Relaxed surfaces of W6MgO12 (R-3)

Miller indices refer to the conventional cell with roughly a = 10.3 Å, c = 7.3 Å. A slab's termination, or an adsorbate's site, needn't be the most stable one. Unless it was free, the lattice is the bulk crystal's, which may come from another functional.

A (3-1-21) slab (4 Mg, 48 O and 24 W atoms), relaxed in r2SCAN:
76
Lattice="6.453 0 0 0.9676 11.442 0 0 0 26.6444" pbc="T T F"
O 5.233 1.307 6.943
O 1.7 1.172 7.07
W 3.494 0.912 7.693
W 0.212 2.006 7.919
O 5.27 9.989 7.997
O 1.354 8.766 8.122
O 3.148 4.369 8.218
W 5.989 8.212 8.4
O 4.225 7.32 8.453
Mg 4.842 5.327 8.563
O 6.611 6.269 8.559
O 5.413 3.254 8.691
W 3.466 2.87 9.081
O 1.417 2.473 9.386
O 3.659 0.636 9.529
O 7.195 10.908 9.875
W 1.377 9.06 10.041
W 5.334 10.17 9.992
O 3.427 9.531 10.064
O 2.201 7.241 10.426
W 4.266 7.737 10.429
W 6.741 6.647 10.475
O 4.875 5.898 10.563
O 0.765 4.645 11.047
O 3.23 3.19 11.125
W 1.271 2.751 11.452
O 5.947 2.009 11.594
O 1.852 0.839 11.713
Mg 6.406 0 11.824
O 5.493 10.591 11.873
O 1.456 9.489 12.025
W 6.147 8.699 12.123
O 4.237 8.194 12.421
O 6.716 6.805 12.486
O 2.627 5.482 12.891
W 3.188 3.654 13.082
O 5.259 4.221 13.126
W 0.727 4.808 13.064
O 3.99 1.85 13.519
W 2.069 1.263 13.58
W 6.061 2.417 13.562
O 0.169 0.589 13.753
O 5.98 9.319 14.224
O 3.5 10.708 14.158
W 4.069 8.814 14.522
O 2.307 8.024 14.619
Mg 2.843 6.071 14.82
O 4.723 6.923 14.771
O 0.944 5.232 14.931
O 3.303 4.062 15.051
W 1.525 3.32 15.193
O 6.019 2.881 15.519
O 2.031 1.426 15.597
O 4.374 0.173 16.081
W 5.95 9.776 16.215
O 1.562 10.272 16.219
W 3.476 10.866 16.169
O 6.79 7.982 16.581
W 2.387 8.454 16.603
W 4.883 7.343 16.652
O 3.021 6.605 16.769
O 5.59 5.436 17.116
O 1.379 3.599 17.259
W 5.783 3.201 17.564
O 3.836 2.817 17.953
Mg 4.407 0.744 18.082
O 3.606 11.244 18.086
W 4.227 9.302 18.245
O 5.992 10.194 18.192
O 6.101 1.702 18.427
O 2.41 8.747 18.522
O 4.946 7.524 18.647
W 2.584 4.065 18.725
W 5.755 5.16 18.951
O 1.096 4.899 19.575
O 4.016 4.764 19.701

A (3-2-12) slab (5 Mg, 60 O and 30 W atoms), relaxed in r2SCAN with the first 33 atoms held:
95
Lattice="7.7256 0 0 -3.0546 11.798 0 0 0 27.2405" pbc="T T F"
O 4.747 9.856 11.602
W 3.939 0.514 11.707
O 4.937 2.16 11.668
W 3.595 8.224 11.815
O 2.534 6.513 11.947
O -0.055 10.567 12.093
O 0.269 2.869 12.399
O 5.21 7.138 12.351
O 2.48 11.238 12.657
O 2.945 3.494 12.803
W 1.884 1.783 12.935
W 1.541 9.493 13.043
O 0.732 0.151 13.148
O 0.542 7.847 13.082
W 4.068 10.297 13.451
O 3.525 1.034 13.611
Mg 4.671 2.739 13.62
O 5.817 4.443 13.629
W 2.219 6.979 13.789
O 0.884 5.327 14.093
W 4.747 7.782 14.197
O -1.98 9.429 14.158
W -0.268 3.694 14.305
O 6.397 1.984 14.437
O 3.807 6.038 14.583
O 1.347 2.609 14.842
O 1.077 10.137 14.89
O -1.383 6.708 15.148
O 3.753 10.762 15.294
W 2.692 9.051 15.426
W 5.403 4.964 15.534
O 4.404 3.317 15.573
O 1.54 7.419 15.638
O -1.985 8.008 7.319
O -1.056 4.266 7.673
O 3.778 5.2 7.654
O 3.004 8.291 8.077
O 3.067 10.907 8.122
W 4.526 6.858 8.244
O 0.511 9.218 8.169
O 1.14 1.663 8.609
W -0.608 7.411 8.562
Mg 7.675 0.058 8.674
W 5.154 4.297 8.699
W 2.094 9.611 8.887
O 3.901 2.604 8.995
O 1.122 6.587 9.125
W 0.003 4.977 9.27
W 2.803 0.95 9.37
O -1.377 11.07 9.405
O 6.866 3.236 9.81
O 1.274 11.56 9.874
O 4.169 7.436 10.039
O 1.667 3.981 10.071
O -0.898 7.978 10.333
W 5.719 6.242 10.475
O 7.439 0.577 10.581
W 0.708 2.247 10.559
O 4.571 4.621 10.596
O 1.99 9.002 10.798
W 3.255 3.015 10.951
O -0.343 5.488 11.137
Mg 0.806 7.155 11.17
W -1.648 11.507 11.309
W 0.21 5.769 15.931
Mg -2.244 10.12 16.07
O -1.096 11.788 16.103
W 6.087 2.462 16.29
O 4.297 8.273 16.443
O 4.771 0.856 16.644
W 0.908 3.231 16.682
O 1.903 4.9 16.659
W 0.569 11.033 16.765
O -0.54 9.297 16.908
O -0.051 1.496 17.169
O 2.118 9.84 17.201
O 2.476 2.241 17.43
O 5.014 5.715 17.367
O -0.061 6.205 17.835
W 6.539 4.527 17.871
W 1.613 0.5 17.97
O -2.56 10.689 18.116
O 5.441 2.873 18.246
W 4.194 7.664 18.354
W 4.188 1.18 18.542
O 0.476 3.815 18.632
Mg 1.667 5.419 18.566
W -0.83 9.864 18.679
W 1.761 10.417 18.997
O 3.22 6.368 19.119
O -1.949 8.058 19.071
O 3.284 8.984 19.164
O 5.564 0.278 19.587
O 2.672 1.212 19.567
O 0.547 9.267 19.922

A (4-1-32) slab (5 Mg, 60 O and 30 W atoms), relaxed in r2SCAN:
95
Lattice="6.453 0 0 -0.8609 17.0917 0 0 0 23.333" pbc="T T F"
O 4.847 16.147 6.039
O 3.483 4.15 6.388
O 2.602 12.598 6.932
O 1.936 15.335 7.022
W 5.568 14.707 7.056
O 4.133 1.108 7.21
O -0.029 12.795 7.318
Mg 4.724 5.533 7.449
O -0.012 6.687 7.512
O 1.189 9.22 7.475
W 4.346 12.558 7.521
W 3.521 16.21 7.454
W 3.691 2.874 7.616
O 4.091 7.702 7.626
O 5.061 10.482 7.6
W 5.817 8.624 7.694
O 1.797 2.659 7.808
O 5.223 3.666 8.072
W 1.452 13.744 8.063
O -0.236 14.843 8.987
W 4.195 14.346 9.347
O 4.036 16.374 9.296
W 1.279 9.207 9.411
O 4.631 12.353 9.436
O 4.773 6.015 9.494
W 0.199 6.735 9.45
O 2.105 7.356 9.493
O 3.274 3.287 9.588
O 3.339 9.687 9.585
W 5.261 10.326 9.636
O 0.687 11.086 9.588
O 2.007 0.76 9.74
O 6.077 1.82 9.749
W 1.351 2.71 9.733
O 0.766 4.664 9.67
W 4.17 7.839 9.651
Mg -0.576 16.85 9.723
O 2.283 14.113 9.807
W -0.362 8.458 11.41
O 1.402 9.275 11.447
O 0.215 6.557 11.458
O 5.478 10.389 11.547
W 3.169 3.41 11.608
O 5.243 3.858 11.646
O 4.189 14.605 11.625
O 0.25 0.171 11.677
W 2.118 0.952 11.682
O 4.006 1.561 11.687
W 6.08 2.01 11.725
W 0.678 4.467 11.651
O 2.546 5.248 11.656
O 4.199 7.906 11.708
Mg 0.968 11.255 11.667
O 2.91 12.122 11.786
O 0.533 13.236 11.886
W 2.297 14.053 11.923
O 1.72 15.954 11.875
O -0.348 8.398 13.526
W 1.445 2.71 13.6
O 3.172 3.599 13.584
O 0.789 4.66 13.593
Mg 2.511 5.661 13.61
O 2.03 0.755 13.663
O 5.975 2.132 13.745
O 1.248 11.425 13.745
W 3.128 12.185 13.697
O 5.049 12.824 13.748
W 4.219 14.672 13.682
O -0.17 15.155 13.84
O 3.615 16.496 13.839
O 3.757 10.158 13.897
W 0.656 13.304 13.922
W 1.736 15.776 13.883
O 4.352 6.137 14.037
W 4.193 8.164 13.986
O 2.171 7.668 14.346
O 4.026 1.753 15.261
W 0.483 8.767 15.27
O 0.999 2.76 15.525
W 2.571 13.887 15.639
W 5.558 2.545 15.717
O 3.327 12.029 15.733
O 4.297 14.809 15.707
W 4.042 9.953 15.812
O 1.947 15.824 15.821
W 4.867 6.301 15.879
O 0.746 13.291 15.858
Mg 3.665 16.978 15.884
O 1.964 9.715 16.015
O 5.116 4.312 16.123
O -0.001 7.176 16.311
W 2.82 7.803 16.277
O 5.786 9.913 16.401
O 5.766 1.269 16.945
O 3.541 6.364 17.294

A (21-31) slab (4 Mg, 48 O and 24 W atoms), relaxed in r2SCAN:
76
Lattice="6.453 0 0 -0.9676 11.442 0 0 0 26.7048" pbc="T T F"
O -0.051 5.289 6.581
O 0.157 1.4 7.741
O 3.05 8.135 7.768
O 1.114 10.104 7.974
W 0.526 5.197 8.173
Mg 1.75 0.552 8.574
O 4.4 3.095 8.567
O 2.477 5.507 8.589
W 2.976 9.81 8.701
W -0.226 2.764 8.824
O 0.527 7.321 8.851
O 4.886 9.62 9.204
O 3.69 0.216 9.322
W 2.759 3.74 9.251
W 2.447 7.406 9.452
O 1.703 2.312 9.566
W 0.498 9.204 9.606
O -0.08 4.598 9.944
O 4.215 7.089 10.189
O 0.359 11.071 10.354
O 5.783 2.133 10.723
O 3.804 4.128 10.965
W 4.074 8.945 10.957
W 2.132 10.817 11.085
O 1.823 6.49 11.182
O -0.315 8.571 11.332
O 4.07 10.809 11.672
W 5.765 3.886 11.803
O 3.258 1.304 11.902
Mg 3.683 6.127 11.906
W 1.598 8.279 11.866
O 1.226 3.545 12.268
W 5.204 1.361 12.455
O 5.526 5.642 12.524
O 3.484 8.061 12.554
W 3.275 3.185 12.742
O 1.574 10.015 12.868
O 0.503 1.021 13.219
O 3.154 5.05 13.486
O 1.116 7.498 13.837
W 0.382 2.886 13.963
O 4.584 0.429 14.18
W 4.906 4.71 14.25
O -0.795 9.452 14.151
O 2.431 2.526 14.436
O 0.399 4.767 14.803
W 1.091 9.234 14.839
Mg 5.46 11.386 14.799
W 4.345 2.185 14.902
O 5.073 6.704 15.032
O 3.004 8.942 15.373
O 0.866 11.023 15.523
W 0.558 6.696 15.62
O -0.147 1.943 15.74
W 5.068 8.569 15.748
O 4.327 3.938 15.981
O 2.33 6.442 16.351
O 4.927 10.424 16.516
O 3.737 1.473 16.761
O 1.954 3.76 17.139
W 2.191 8.31 17.099
W 0.242 10.107 17.252
O -0.033 5.855 17.383
W 0.898 2.332 17.454
O 4.256 7.893 17.501
W 3.883 3.307 17.881
O 2.163 10.192 17.854
W -0.286 7.703 18.003
O 1.18 0.564 18.116
O 5.709 2.976 18.138
Mg 1.907 5.519 18.131
W 3.131 0.874 18.532
O 1.576 7.409 18.731
O -0.361 9.378 18.937
O 3.5 4.671 18.964
O 3.708 0.782 20.124
